Relaxed point defects in HfTiN2 (R-3m)

Each is one defect in a periodic cell, named by the atoms that it adds and removes. Nearby atoms may have rearranged, and its site needn't be the most stable one. Unless it was free, the lattice is the bulk crystal's, which may come from another functional.

One interstitial N atom (Hf16N33Ti16), relaxed in r2SCAN with the lattice free:
65
Lattice="-6.2731 -3.6218 -5.0745 0 -7.2436 5.0745 -12.5463 -7.2436 5.0745" pbc="T T T"
N -6.299 -5.416 -3.754
N -4.682 -2.707 -3.784
Ti -7.83 -4.533 -2.547
Ti -3.134 -1.809 -2.536
N -7.837 -6.309 -1.318
N -6.295 -3.638 -1.318
Hf -15.68 -10.866 0.002
Hf -10.982 -8.135 -0.026
Hf -7.832 -8.135 -0.026
Hf -6.27 -5.433 0.002
Hf -4.711 -2.73 -0.026
Hf -9.407 -5.448 0.05
N -11.242 -9.806 1.215
N -7.571 -9.806 1.215
N -3.134 -2.12 1.215
N -15.68 -12.67 1.331
N -12.514 -12.66 1.321
N -14.131 -9.95 1.291
N -9.407 -7.278 1.321
N -6.252 -7.232 1.291
N -3.134 -7.244 1.298
N -7.833 -4.531 1.331
N -4.703 -4.55 1.291
N -1.564 -4.55 1.291
N -9.407 -10.866 1.967
Ti -17.248 -11.76 2.528
Ti -14.111 -11.76 2.528
Ti -10.983 -11.776 2.528
Ti -12.573 -9.038 2.53
Ti -9.407 -9.045 2.528
Ti -6.24 -9.038 2.53
Ti -10.984 -6.344 2.528
Ti -7.829 -6.344 2.528
Ti -4.7 -6.34 2.538
Ti -1.567 -6.34 2.538
Ti -3.134 -3.657 2.53
Ti -6.261 -3.628 2.528
Ti -15.68 -14.488 2.558
N -17.255 -13.578 3.766
N -14.105 -13.578 3.766
N -10.977 -13.553 3.757
N -15.68 -10.879 3.755
N -12.519 -10.882 3.757
N -10.949 -8.163 3.757
N -7.865 -8.163 3.757
N -14.114 -8.148 3.764
N -4.7 -8.148 3.764
N -9.407 -5.441 3.766
N -6.282 -5.427 3.755
N -3.134 -5.436 3.764
N -9.407 -10.866 4.122
Hf -14.103 -9.973 5.048
Hf -12.528 -7.245 5.048
Hf -6.286 -7.245 5.048
Hf -3.134 -7.244 5.032
Hf -17.241 -15.389 5.065
Hf -14.119 -15.389 5.065
Hf -15.68 -12.685 5.065
Hf -12.544 -12.677 5.077
Hf -10.988 -9.953 5.125
Hf -7.826 -9.953 5.125
N -12.562 -14.476 6.366
N -10.981 -11.775 6.405
Ti -12.553 -10.871 7.603
N -12.532 -12.67 8.83
